Relaxed point defects in TaHf2N3O2 (Cmcm)

Each is one defect in a periodic cell, named by the atoms that it adds and removes. Nearby atoms may have rearranged, and its site needn't be the most stable one. Unless it was free, the lattice is the bulk crystal's, which may come from another functional.

Ta in place of one O atom (Hf20N30O19Ta11, charge +2, atomic moments summing to 0.7 μB), loosely relaxed in r2SCAN:
80
Lattice="0 0 -10.2725 0 10.3469 0 10.1368 5.1735 0" pbc="T T T"
Hf 6.006 3.639 -9.622
Hf 2.038 3.681 -9.604
Hf 0.083 8.819 -9.649
Hf 4.055 8.866 -9.599
Hf 8.118 8.898 -9.584
N 0.023 3.12 -9.429
N 4.031 3.084 -9.45
N 2.057 8.288 -9.446
N 6.086 8.325 -9.436
N 8.116 13.898 -9.302
O 2.046 5.649 -9.052
O 5.919 5.631 -9.056
Ta 8.187 5.735 -9.054
O 4.067 10.818 -9.05
O 8.119 10.92 -9.101
N 8.116 7.507 -7.759
Ta 0.084 2.075 -7.673
N 2.079 2.521 -7.69
Ta 2.045 7.19 -7.703
Ta 6.025 7.233 -7.704
N 0.01 7.72 -7.718
N 4.02 7.748 -7.694
Ta 4.066 12.354 -7.701
Ta 8.132 12.444 -7.686
N 6.09 12.898 -7.721
O 0.114 0.472 -6.357
O 2.052 5.638 -6.362
O 6.1 5.638 -6.371
O 4.065 10.812 -6.353
O 8.119 10.818 -6.392
N 6.08 8.292 -5.956
N 8.12 13.459 -5.958
N 4.068 3.104 -5.945
N 2.029 8.272 -5.946
N 10.135 8.319 -5.942
Hf 8.109 8.834 -5.854
Hf 2.056 3.68 -5.802
Hf 6.067 3.67 -5.818
Hf 0.034 8.849 -5.823
Hf 4.043 8.851 -5.804
Hf 0.023 1.496 -4.475
Hf 2.028 6.662 -4.47
Hf 6.068 6.66 -4.481
Hf 4.069 11.835 -4.469
Hf 8.12 11.845 -4.491
N 2.033 2.058 -4.292
N 0.004 7.229 -4.314
N 4.058 7.226 -4.295
N 8.108 7.226 -4.349
N 6.094 12.392 -4.311
O 2.042 4.694 -3.906
O 6.1 4.692 -3.922
O 8.1 9.831 -3.921
O 4.046 9.869 -3.901
O 10.089 15.048 -3.912
Ta 8.103 8.301 -2.669
N 4.072 2.646 -2.568
Ta 2.096 3.148 -2.576
Ta 6.094 3.152 -2.587
N 2.016 7.795 -2.566
Ta 0.007 8.334 -2.588
Ta 4.003 8.319 -2.578
N 8.12 12.958 -2.579
N 6.125 7.763 -2.544
N 10.083 7.767 -2.55
O 2.013 4.7 -1.228
O 6.028 4.698 -1.249
O 8.126 9.8 -1.21
O 0.19 9.882 -1.24
O 4.064 9.871 -1.233
N 2.068 2.067 -0.834
N 4.019 7.244 -0.831
Hf 8.114 11.784 -0.761
N 6.117 12.406 -0.809
N 10.104 12.428 -0.789
Hf 0.08 1.507 -0.749
Hf 2.028 6.66 -0.67
Hf 5.998 6.669 -0.717
Hf 4.069 11.829 -0.674
N 8.103 6.968 -0.514

Ta in place of one O atom (Hf20N30O19Ta11, charge +4, atomic moments summing to 0.8 μB), loosely relaxed in r2SCAN:
80
Lattice="0 0 -10.2725 0 10.3469 0 10.1368 5.1735 0" pbc="T T T"
Hf 0.096 8.796 -9.674
Hf 5.998 3.615 -9.639
Hf 2.041 3.681 -9.616
Hf 4.048 8.875 -9.616
N 4.038 3.086 -9.455
N 2.056 8.277 -9.452
Hf 8.11 8.888 -9.534
N 0.027 3.069 -9.433
N 6.073 8.306 -9.431
N 8.132 14.012 -9.208
O 2.033 5.641 -9.052
O 4.066 10.82 -9.052
O 8.123 10.922 -9.123
O 6.052 5.623 -9.024
Ta 8.168 5.751 -8.998
N 2.095 2.527 -7.691
Ta 2.002 7.18 -7.705
Ta 5.91 7.265 -7.652
N 8.102 7.495 -7.75
N 0.009 7.712 -7.729
N 4.001 7.742 -7.691
Ta 4.094 12.348 -7.701
Ta 8.126 12.441 -7.674
N 6.095 12.888 -7.727
Ta 0.171 2.08 -7.641
O 0.095 0.474 -6.383
O 2.055 5.647 -6.358
O 6.046 5.663 -6.371
O 4.052 10.822 -6.351
O 8.118 10.828 -6.413
N 4.074 3.107 -5.952
N 0.014 3.165 -5.974
N 2.021 8.273 -5.951
N 6.062 8.331 -5.973
N 8.118 13.471 -5.964
Hf 8.109 8.832 -5.906
Hf 2.078 3.7 -5.788
Hf 6.063 3.685 -5.817
Hf 0.034 8.853 -5.821
Hf 4.013 8.878 -5.78
Hf 0.021 1.494 -4.474
Hf 2.025 6.666 -4.473
Hf 6.069 6.662 -4.474
Hf 4.075 11.844 -4.471
Hf 8.12 11.87 -4.514
N 8.109 7.25 -4.417
N 2.027 2.067 -4.287
N 0.006 7.238 -4.316
N 4.064 7.241 -4.283
N 6.092 12.412 -4.316
O 8.097 9.862 -3.962
O 2.056 4.702 -3.903
O 6.13 4.705 -3.919
O 4.035 9.88 -3.896
O 10.087 15.056 -3.919
Ta 8.101 8.359 -2.767
N 4.084 2.657 -2.563
Ta 2.138 3.154 -2.583
Ta 6.115 3.164 -2.593
N 2.01 7.814 -2.56
Ta 3.96 8.327 -2.578
N 8.121 12.948 -2.589
Ta 10.128 13.514 -2.598
N 6.184 7.743 -2.524
N 10.033 7.74 -2.54
O 2 4.69 -1.227
O 5.999 4.695 -1.233
O 8.128 9.724 -1.194
O 0.182 9.876 -1.231
O 4.077 9.866 -1.232
Hf 0.118 1.503 -0.776
N 2.08 2.053 -0.848
N 4.014 7.226 -0.841
Hf 8.117 11.706 -0.807
N 6.144 12.403 -0.803
N 10.087 12.419 -0.791
Hf 2.018 6.643 -0.672
Hf 5.968 6.668 -0.739
Hf 4.082 11.821 -0.678
N 8.116 6.804 -0.332

Ta in place of one O atom (Hf20N30O19Ta11, charge +6, atomic moments summing to 0.5 μB), loosely relaxed in r2SCAN:
80
Lattice="0 0 -10.2725 0 10.3469 0 10.1368 5.1735 0" pbc="T T T"
Hf 5.99 3.574 -9.659
Hf 0.098 8.72 -9.7
Hf 2.049 3.678 -9.625
Hf 4.043 8.88 -9.629
N 4.041 3.093 -9.456
N 2.054 8.269 -9.456
Hf 8.106 8.882 -9.528
N 0.028 3.011 -9.413
N 6.079 8.293 -9.399
N 8.149 14.1 -9.169
O 2.02 5.633 -9.052
O 4.06 10.82 -9.054
O 8.132 10.919 -9.139
O 6.104 5.619 -9.02
Ta 8.065 5.772 -8.98
N 8.128 7.368 -7.752
N 2.124 2.529 -7.678
Ta 1.974 7.162 -7.702
N 3.964 7.732 -7.687
Ta 4.124 12.34 -7.699
N 6.119 12.883 -7.743
N 10.135 12.882 -7.734
Ta 0.245 2.115 -7.572
Ta 5.815 7.276 -7.618
Ta 8.126 12.413 -7.647
O 0.11 0.479 -6.437
O 5.982 5.672 -6.371
O 4.055 10.83 -6.352
O 8.118 10.822 -6.413
O 2.051 5.656 -6.35
N 4.097 3.112 -5.962
N 0.025 3.21 -6.003
N 2.009 8.28 -5.956
N 6.062 8.362 -6.007
N 8.122 13.469 -5.962
Hf 8.092 8.838 -5.875
Hf 2.128 3.723 -5.768
Hf 6.075 3.694 -5.814
Hf 0.031 8.855 -5.822
Hf 3.982 8.899 -5.764
Hf 0.035 1.497 -4.46
Hf 2.025 6.677 -4.47
Hf 6.06 6.657 -4.473
Hf 4.088 11.85 -4.471
Hf 8.118 11.878 -4.509
N 8.116 7.25 -4.435
N 2.033 2.084 -4.296
N 0.006 7.255 -4.308
N 4.065 7.26 -4.287
N 6.099 12.424 -4.316
O 8.082 9.863 -3.969
O 2.092 4.717 -3.897
O 6.155 4.715 -3.916
O 4.021 9.892 -3.895
O 10.102 15.073 -3.913
Ta 8.085 8.357 -2.783
N 4.096 2.658 -2.561
Ta 2.166 3.167 -2.586
Ta 6.123 3.172 -2.598
N 10.031 7.746 -2.561
N 2.001 7.831 -2.553
Ta 3.942 8.341 -2.581
N 8.125 12.939 -2.587
Ta 10.121 13.526 -2.611
N 6.186 7.741 -2.534
O 1.998 4.683 -1.225
O 5.986 4.694 -1.22
O 8.129 9.67 -1.187
O 0.131 9.894 -1.158
O 4.088 9.865 -1.231
N 2.086 2.051 -0.858
Hf 0.119 1.543 -0.824
Hf 5.953 6.671 -0.776
N 4.011 7.228 -0.846
Hf 8.114 11.651 -0.839
N 6.164 12.394 -0.802
N 10.077 12.401 -0.792
Hf 2.024 6.632 -0.676
Hf 4.087 11.815 -0.683
N 8.12 6.773 -0.336

Ta in place of one O atom (Hf20N30O19Ta11, charge -2, atomic moments summing to 0.7 μB), loosely relaxed in r2SCAN:
80
Lattice="0 0 -10.2725 0 10.3469 0 10.1368 5.1735 0" pbc="T T T"
Hf 8.122 8.847 -9.69
Hf 6.016 3.644 -9.617
Hf 2.05 3.678 -9.609
Hf 0.071 8.896 -9.614
Hf 4.051 8.857 -9.596
N 0.038 3.15 -9.454
N 6.08 8.344 -9.473
N 4.035 3.088 -9.446
N 2.055 8.296 -9.433
N 8.109 13.856 -9.368
O 5.847 5.623 -9.061
Ta 8.114 5.741 -9.14
O 2.037 5.651 -9.048
O 4.076 10.817 -9.047
O 8.133 10.917 -9.026
Ta 0.031 2.015 -7.765
N 2.094 2.542 -7.703
Ta 2.055 7.205 -7.702
Ta 6.097 7.221 -7.736
N 8.122 7.441 -7.745
N 0.004 7.746 -7.714
N 4.018 7.75 -7.695
Ta 4.047 12.366 -7.698
Ta 8.132 12.425 -7.678
N 6.099 12.918 -7.715
O 2.037 5.634 -6.372
O 6.067 5.634 -6.356
O 4.07 10.807 -6.362
O 8.125 10.833 -6.368
O 0.128 0.455 -6.344
N 0.004 3.118 -5.99
N 6.089 8.299 -5.969
N 4.074 3.106 -5.946
N 2.022 8.275 -5.944
N 8.118 13.467 -5.932
Hf 2.035 3.658 -5.823
Hf 6.085 3.674 -5.806
Hf 0.014 8.849 -5.806
Hf 4.057 8.827 -5.809
Hf 8.118 8.823 -5.793
Hf 2.035 6.666 -4.462
Hf 6.119 6.683 -4.471
Hf 10.122 6.685 -4.49
Hf 4.065 11.84 -4.464
Hf 8.12 11.793 -4.445
N 2.04 2.058 -4.325
N 4.054 7.225 -4.332
N 8.119 7.189 -4.325
N 6.1 12.382 -4.312
N 10.136 12.386 -4.304
O 2.06 4.696 -3.918
O 6.092 4.693 -3.915
O 8.104 9.818 -3.934
O 4.039 9.872 -3.907
O 10.117 15.047 -3.907
N 0.028 2.637 -2.568
N 4.075 2.598 -2.579
Ta 2.027 3.14 -2.584
Ta 6.084 3.141 -2.58
N 2.021 7.753 -2.577
N 6.049 7.796 -2.573
Ta 4.051 8.309 -2.576
N 8.118 13.005 -2.562
Ta 10.129 13.493 -2.572
Ta 8.115 8.252 -2.379
O 5.974 4.693 -1.271
O 0.215 9.882 -1.255
O 8.135 9.946 -1.265
O 2.024 4.715 -1.234
O 4.052 9.875 -1.235
N 2.094 2.084 -0.822
N 4.007 7.247 -0.811
N 6.104 12.407 -0.808
N 10.121 12.457 -0.774
Hf 0.087 1.5 -0.744
Hf 2.02 6.68 -0.669
Hf 6.024 6.687 -0.73
Hf 4.068 11.837 -0.68
N 8.123 6.89 -0.591
Hf 8.124 11.857 -0.644

Ta in place of one N atom (Hf20N29O20Ta11, charge +2), loosely relaxed in r2SCAN:
80
Lattice="0 0 -10.2725 0 10.3469 0 10.1368 5.1735 0" pbc="T T T"
Hf 2.139 3.668 -9.695
Hf 8.009 8.846 -9.687
Hf 6.113 3.673 -9.624
Hf 0 8.808 -9.629
Hf 4.028 8.845 -9.618
N 4.087 3.138 -9.437
N 2.03 8.255 -9.442
N 6.058 8.304 -9.435
N 8.115 13.438 -9.446
O 0.007 0.465 -9.177
O 6.115 5.647 -9.06
O 4.019 10.822 -9.06
O 1.648 5.598 -8.983
O 8.436 10.778 -8.987
Ta 0.021 4.29 -7.902
N 1.816 2.734 -7.8
N 8.322 7.905 -7.794
Ta 0.008 1.76 -7.706
Ta 1.992 7.23 -7.672
Ta 6.004 7.209 -7.712
N 4.062 7.662 -7.709
N 0.002 7.758 -7.682
Ta 4.144 12.382 -7.717
Ta 8.14 12.395 -7.677
N 6.08 12.82 -7.714
O 6.113 5.643 -6.377
O 2.03 5.68 -6.359
O 4.038 10.816 -6.377
O 8.124 10.849 -6.361
O 10.123 5.575 -6.267
N 4.053 3.105 -6.006
N 0 3.161 -5.957
N 2.039 8.302 -5.955
N 6.087 8.278 -6.006
N 8.096 13.472 -5.951
Hf 2.038 3.678 -5.822
Hf 6.075 3.677 -5.798
Hf 4.064 8.849 -5.798
Hf 8.102 8.849 -5.815
Hf 10.131 13.979 -5.748
Hf 0.001 1.531 -4.502
Hf 6.09 6.657 -4.474
Hf 4.051 11.83 -4.477
Hf 2.05 6.671 -4.445
Hf 8.09 11.844 -4.445
N 2.038 2.055 -4.308
N 0 7.2 -4.313
N 4.069 7.234 -4.316
N 8.102 7.228 -4.307
N 6.069 12.408 -4.314
O 2.04 4.699 -3.915
O 6.055 4.693 -3.918
O 4.075 9.867 -3.915
O 8.084 9.872 -3.914
O 10.134 15.045 -3.873
N 4.051 2.608 -2.557
N 0.001 2.65 -2.583
Ta 6.047 3.133 -2.572
Ta 2.019 3.154 -2.61
N 2.033 7.777 -2.562
N 6.086 7.783 -2.559
Ta 4.069 8.306 -2.57
Ta 8.095 8.327 -2.604
N 8.104 12.953 -2.563
Ta 10.125 13.478 -2.6
O 0.006 9.849 -1.26
O 2.101 4.73 -1.248
O 6.102 4.693 -1.235
O 4.04 9.866 -1.234
O 8.051 9.901 -1.247
Hf 0.002 1.43 -0.807
N 1.993 2.081 -0.803
N 0 7.248 -0.833
N 4.058 7.22 -0.814
N 8.144 7.251 -0.805
N 6.079 12.392 -0.813
Hf 2.01 6.685 -0.706
Hf 6.082 6.653 -0.685
Hf 4.061 11.825 -0.691
Hf 8.129 11.859 -0.703

Ta in place of one N atom (Hf20N29O20Ta11, charge +4), loosely relaxed in r2SCAN:
80
Lattice="0 0 -10.2725 0 10.3469 0 10.1368 5.1735 0" pbc="T T T"
Hf 2.028 3.611 -9.626
Hf 6.044 3.666 -9.644
Hf 4.094 8.839 -9.642
Hf 8.109 8.777 -9.625
Hf 10.134 13.99 -9.613
N 4.017 3.126 -9.469
N 2.04 8.268 -9.465
N 6.121 8.301 -9.47
N 8.094 13.435 -9.459
O 0.004 0.423 -9.055
O 6.09 5.631 -9.073
O 4.053 10.805 -9.075
O 1.603 5.562 -8.912
O 8.566 10.732 -8.912
Ta 0.012 2.062 -7.81
N 2.013 2.528 -7.739
Ta 6.121 7.162 -7.727
Ta 2.125 7.297 -7.74
N 0.004 7.562 -7.691
N 4.092 7.668 -7.742
N 8.134 7.71 -7.742
Ta 4.023 12.332 -7.73
Ta 8.013 12.46 -7.731
N 6.05 12.835 -7.737
Ta 10.135 10.272 -7.48
O 1.702 5.617 -6.434
O 6.079 5.628 -6.373
O 4.057 10.803 -6.373
O 8.408 10.78 -6.431
O 10.133 5.728 -6.334
N 10.136 8.699 -6.177
N 4.065 3.088 -5.986
N 2.042 8.294 -6.002
N 6.073 8.26 -5.987
N 8.098 13.467 -6.003
Hf 6.063 3.669 -5.803
Hf 4.072 8.84 -5.808
Hf 0.002 8.863 -5.847
Hf 2.112 3.617 -5.735
Hf 8.025 8.786 -5.736
Hf 6.077 6.631 -4.469
Hf 4.065 11.804 -4.468
Hf 0.002 1.425 -4.44
N 1.997 2.071 -4.35
Hf 2.025 6.697 -4.433
N 0 7.273 -4.351
Hf 8.116 11.866 -4.431
N 4.06 7.211 -4.33
N 8.141 7.24 -4.345
N 6.08 12.383 -4.328
O 2.096 4.717 -3.933
O 6.081 4.672 -3.922
O 4.053 9.845 -3.924
O 0.004 9.876 -3.901
O 8.043 9.888 -3.928
N 0 2.626 -2.573
N 4.029 2.603 -2.585
Ta 6.02 3.12 -2.576
Ta 1.991 3.156 -2.558
N 2.026 7.744 -2.573
N 6.107 7.775 -2.582
Ta 4.098 8.295 -2.577
Ta 8.123 8.327 -2.559
N 8.112 12.917 -2.573
Ta 10.127 13.47 -2.574
O 4.053 9.85 -1.252
O 2.007 4.694 -1.199
O 6.08 4.676 -1.25
O 0.001 9.818 -1.227
O 8.119 9.866 -1.195
N 1.99 2.06 -0.822
N 0 7.216 -0.844
N 4.066 7.205 -0.832
N 8.148 7.231 -0.82
N 6.073 12.379 -0.834
Hf 0.003 1.41 -0.696
Hf 6.095 6.641 -0.697
Hf 2.015 6.673 -0.734
Hf 4.045 11.816 -0.7
Hf 8.127 11.843 -0.735

Ta in place of one N atom (Hf20N29O20Ta11, charge +6), loosely relaxed in r2SCAN:
80
Lattice="0 0 -10.2725 0 10.3469 0 10.1368 5.1735 0" pbc="T T T"
Hf 2.125 3.662 -9.665
Hf 8.02 8.838 -9.66
Hf 0.002 8.975 -9.718
Hf 6.098 3.697 -9.624
Hf 4.05 8.872 -9.625
N 4.102 3.14 -9.433
N 6.041 8.304 -9.438
N 0.001 3.385 -9.306
N 1.95 8.309 -9.342
N 8.195 13.483 -9.342
O -0.001 0.59 -9.094
O 6.118 5.655 -9.059
O 4.026 10.833 -9.061
O 8.537 10.782 -8.951
O 1.585 5.611 -8.943
Ta 0.017 2.026 -7.707
N 2.03 2.586 -7.705
Ta 0.012 5.043 -7.703
Ta 2.207 7.243 -7.707
Ta 6.147 7.172 -7.706
N 4.077 7.611 -7.707
N 8.112 7.766 -7.706
Ta 4.011 12.349 -7.707
Ta 7.945 12.406 -7.708
N 6.068 12.767 -7.707
O 1.585 5.613 -6.465
O 8.534 10.784 -6.459
O 6.117 5.655 -6.356
O 4.025 10.833 -6.353
O 10.135 5.763 -6.32
N -0.001 3.392 -6.109
N 1.95 8.31 -6.072
N 8.196 13.483 -6.073
N 4.103 3.14 -5.98
N 6.04 8.306 -5.976
Hf 6.099 3.697 -5.79
Hf 8.019 8.838 -5.753
Hf 4.049 8.872 -5.788
Hf 2.127 3.662 -5.748
Hf 0.003 8.976 -5.696
Hf 6.047 6.673 -4.461
Hf 4.097 11.846 -4.459
Hf 0 1.597 -4.425
Hf 1.996 6.719 -4.408
Hf 8.145 11.887 -4.415
N 2.034 2.129 -4.329
N 4.016 7.257 -4.337
N 8.104 7.298 -4.323
N 0.001 7.352 -4.307
N 6.123 12.429 -4.337
O 6.103 4.707 -3.917
O 2.108 4.763 -3.934
O 4.036 9.882 -3.914
O 8.03 9.934 -3.932
O 0 9.982 -3.898
N 4.075 2.632 -2.571
N 0.005 2.726 -2.571
Ta 2.056 3.211 -2.571
Ta 6.062 3.172 -2.571
N 2.008 7.796 -2.57
N 6.062 7.812 -2.571
Ta 4.066 8.347 -2.571
Ta 8.058 8.382 -2.571
N 8.129 12.969 -2.571
Ta 10.126 13.568 -2.571
O 6.102 4.707 -1.225
O 2.106 4.763 -1.207
O 4.034 9.883 -1.227
O 8.033 9.934 -1.208
O 0.001 9.981 -1.242
N 2.034 2.129 -0.814
N 4.016 7.257 -0.804
N 8.104 7.298 -0.819
N 0 7.353 -0.834
N 6.122 12.429 -0.804
Hf -0.001 1.596 -0.716
Hf 1.997 6.72 -0.734
Hf 6.047 6.673 -0.679
Hf 4.095 11.846 -0.683
Hf 8.144 11.887 -0.729

Ta in place of one N atom (Hf20N29O20Ta11, charge +8), loosely relaxed in r2SCAN:
80
Lattice="0 0 -10.2725 0 10.3469 0 10.1368 5.1735 0" pbc="T T T"
Hf 2.339 3.742 -9.754
Hf 7.799 8.917 -9.754
Hf 6.14 3.623 -9.673
Hf 3.998 8.798 -9.671
Hf 0.003 8.868 -9.663
N 2.006 8.237 -9.452
N 8.135 13.413 -9.453
N 4.134 3.048 -9.354
N 6.006 8.22 -9.354
O 0.001 0.603 -9.161
O 6.117 5.569 -9.09
O 4.023 10.744 -9.088
O 1.411 5.56 -9.01
O 8.722 10.736 -9.009
N 1.404 3.112 -7.995
N 8.743 8.288 -7.999
Ta 0.005 1.821 -7.66
Ta 0.004 4.737 -7.686
Ta 5.766 7.009 -7.715
Ta 1.928 7.247 -7.709
N 3.949 7.478 -7.712
N 0.003 7.833 -7.709
Ta 4.377 12.184 -7.715
Ta 8.21 12.416 -7.714
N 6.194 12.649 -7.713
O 1.469 5.548 -6.474
O 8.673 10.721 -6.473
O 6.034 5.534 -6.367
O 4.102 10.711 -6.369
O 10.13 5.64 -6.305
N 4.016 3.002 -6.133
N 6.122 8.174 -6.133
N 2.034 8.225 -5.969
N 8.105 13.397 -5.97
N -0.001 3.184 -5.892
Hf 6.076 3.594 -5.778
Hf 4.062 8.77 -5.776
Hf 2.076 3.618 -5.709
Hf 0 8.828 -5.748
Hf 8.06 8.795 -5.707
Hf 6.088 6.565 -4.48
Hf 4.052 11.739 -4.477
Hf 0.002 1.512 -4.416
Hf 2.022 6.678 -4.406
Hf 8.12 11.851 -4.408
N 2.041 2.052 -4.319
N 0.002 7.235 -4.317
N 4.082 7.174 -4.33
N 8.098 7.226 -4.319
N 6.057 12.346 -4.328
O 2.148 4.686 -3.97
O 7.984 9.861 -3.97
O 6.058 4.622 -3.929
O 4.081 9.798 -3.929
O 0.002 9.888 -3.904
N 4.022 2.548 -2.558
N 0 2.648 -2.589
Ta 6.019 3.09 -2.591
Ta 2.062 3.163 -2.592
N 6.114 7.722 -2.56
N 2.036 7.768 -2.601
Ta 4.107 8.262 -2.589
Ta 8.057 8.337 -2.591
N 8.103 12.943 -2.601
Ta 10.132 13.507 -2.622
O 2.151 4.756 -1.276
O 0.012 9.884 -1.283
O 7.99 9.931 -1.276
O 6.099 4.639 -1.248
O 4.041 9.813 -1.248
Hf 0.004 1.422 -0.868
N 0.003 7.319 -0.855
Hf 1.988 6.717 -0.778
N 4.062 7.172 -0.832
Hf 8.155 11.892 -0.779
N 6.079 12.344 -0.832
N 1.975 2.156 -0.736
Hf 6.072 6.584 -0.698
N 8.166 7.332 -0.739
Hf 4.071 11.758 -0.703

Ta in place of one N atom (Hf20N29O20Ta11, charge -2), loosely relaxed in r2SCAN:
80
Lattice="0 0 -10.2725 0 10.3469 0 10.1368 5.1735 0" pbc="T T T"
Hf 1.908 3.562 -9.579
Hf 8.065 8.877 -9.55
Hf 10.123 14.015 -9.572
Hf 6.066 3.715 -9.542
Hf 4.031 8.888 -9.539
N 4.037 3.191 -9.435
N 2.011 8.309 -9.428
N 6.057 8.363 -9.426
N 8.104 13.489 -9.444
O 10.061 5.597 -8.988
O 1.997 5.657 -8.983
O 6.078 5.693 -9.01
O 4.031 10.869 -9.002
O 8.048 10.87 -9.012
Ta 10.106 7.299 -7.906
Ta 3.944 2.128 -7.697
Ta 2.028 7.202 -7.686
Ta 6.114 7.274 -7.661
N 4.006 7.809 -7.656
N 8.039 7.787 -7.67
Ta 8.069 12.427 -7.67
N 10.121 12.935 -7.678
N 6.119 13.001 -7.657
N 2.008 2.465 -7.62
O 10.084 5.619 -6.355
O 2.058 5.668 -6.325
O 6.073 5.702 -6.316
O 4.105 10.857 -6.29
O 8.04 10.878 -6.328
N 4.046 3.181 -5.908
N 2.001 8.295 -5.907
N 6.031 8.35 -5.903
N 10.091 8.416 -5.906
N 8.107 13.494 -5.882
Hf 1.947 3.681 -5.771
Hf 6.082 3.73 -5.785
Hf 4.007 8.893 -5.784
Hf 8.093 8.908 -5.796
Hf 10.127 14.048 -5.815
Hf 10.028 6.735 -4.66
Hf 4.052 11.921 -4.501
Hf 2.032 6.705 -4.437
Hf 6.067 6.741 -4.422
Hf 8.092 11.867 -4.421
N 1.982 1.982 -4.277
N 4.044 7.303 -4.258
N 8.066 7.278 -4.307
N 6.066 12.435 -4.26
N 10.131 12.38 -4.261
O 1.981 4.74 -3.912
O 6.085 4.752 -3.872
O 0.074 9.878 -3.857
O 8.142 9.896 -3.861
O 3.745 9.975 -3.779
N 0.013 2.307 -2.549
N 4.045 2.752 -2.522
Ta 2.111 3.237 -2.511
Ta 6.088 3.181 -2.528
N 2.032 7.852 -2.508
N 6.098 7.854 -2.508
Ta -0.001 8.25 -2.542
Ta 4.093 8.334 -2.49
Ta 8.25 8.281 -2.511
Hf 1.51 10.956 -2.521
N 8.1 13.012 -2.535
O 6.113 4.746 -1.187
O 0.131 9.899 -1.205
O 4.016 9.905 -1.182
O 8.151 9.888 -1.19
O 1.916 4.739 -1.144
N 1.985 1.901 -0.786
N 4.045 7.242 -0.772
N 6.075 12.431 -0.807
N 10.119 12.389 -0.793
N 8.116 7.251 -0.734
Hf 2.014 6.661 -0.6
Hf 6.083 6.716 -0.633
Hf 4.045 11.934 -0.571
Hf 8.085 11.854 -0.632
Ta 10.073 6.797 -0.363

Ta in place of one N atom (Hf20N29O20Ta11, charge -4), loosely relaxed in r2SCAN:
80
Lattice="0 0 -10.2725 0 10.3469 0 10.1368 5.1735 0" pbc="T T T"
Hf 2.022 3.585 -9.704
Hf 10.122 14.016 -9.652
Hf 6.062 3.66 -9.618
Hf 4.022 8.835 -9.554
N 4.059 3.107 -9.537
N 1.986 8.26 -9.505
N 6.061 8.321 -9.458
Hf 8.166 8.746 -9.484
N 8.092 13.465 -9.505
O 0.054 0.411 -9.13
O 5.981 5.621 -9.083
O 3.97 10.832 -9.06
O 1.967 5.609 -9.035
O 8.032 10.843 -9.043
Ta 10.081 7.289 -7.976
Ta 3.958 2.107 -7.722
N 2.091 2.939 -7.678
Ta 1.917 7.205 -7.699
Ta 6.114 7.192 -7.731
N 8.02 7.368 -7.68
N 3.963 7.788 -7.713
Ta 8.078 12.401 -7.747
N 6.059 12.924 -7.721
N 10.077 13.009 -7.724
Ta 0.514 4.631 -7.541
O 0.022 0.472 -6.361
O 3.981 10.835 -6.374
O 8.318 10.822 -6.428
O 5.968 5.621 -6.336
O 2.217 5.654 -6.315
N 6.048 8.322 -5.985
N 4.12 3.074 -5.884
N 0.043 3.216 -5.933
N 1.975 8.292 -5.929
Hf 4.022 8.843 -5.873
Hf 8.147 8.776 -5.925
N 8.097 13.449 -5.942
Hf 6.087 3.666 -5.809
Hf 10.11 14.071 -5.813
Hf 2.147 3.639 -5.639
Hf 10.136 6.726 -4.625
Hf 2.037 6.688 -4.45
Hf 6.079 6.696 -4.502
Hf 8.129 11.817 -4.487
Hf 4.091 11.821 -4.448
N 0.002 7.192 -4.319
N 4.05 7.239 -4.325
N 8.097 7.215 -4.332
N 6.111 12.363 -4.306
N 2.047 1.965 -4.24
O 8.045 9.848 -3.966
O 2.068 4.719 -3.85
O 6.112 4.702 -3.91
O 4.076 9.856 -3.908
O 10.105 15.045 -3.909
N 4.106 2.654 -2.578
Ta 1.967 3.07 -2.554
Ta 6.07 3.137 -2.579
N 2.027 7.783 -2.562
N 6.058 7.781 -2.568
N 10.112 7.866 -2.577
Ta 4.065 8.298 -2.57
Ta 8.134 8.305 -2.576
N 8.119 12.927 -2.591
Ta 10.103 13.462 -2.601
O 10.091 14.992 -1.268
O 1.979 4.676 -1.241
O 6.123 4.704 -1.247
O 8.157 9.848 -1.234
O 4.063 9.859 -1.242
N 2.021 1.962 -0.895
N 10.121 12.345 -0.856
N 4.042 7.206 -0.818
N 8.112 7.233 -0.814
N 6.091 12.377 -0.845
Hf 10.114 6.624 -0.681
Hf 2.011 6.657 -0.681
Hf 6.079 6.696 -0.671
Hf 4.07 11.832 -0.703
Hf 8.108 11.798 -0.682
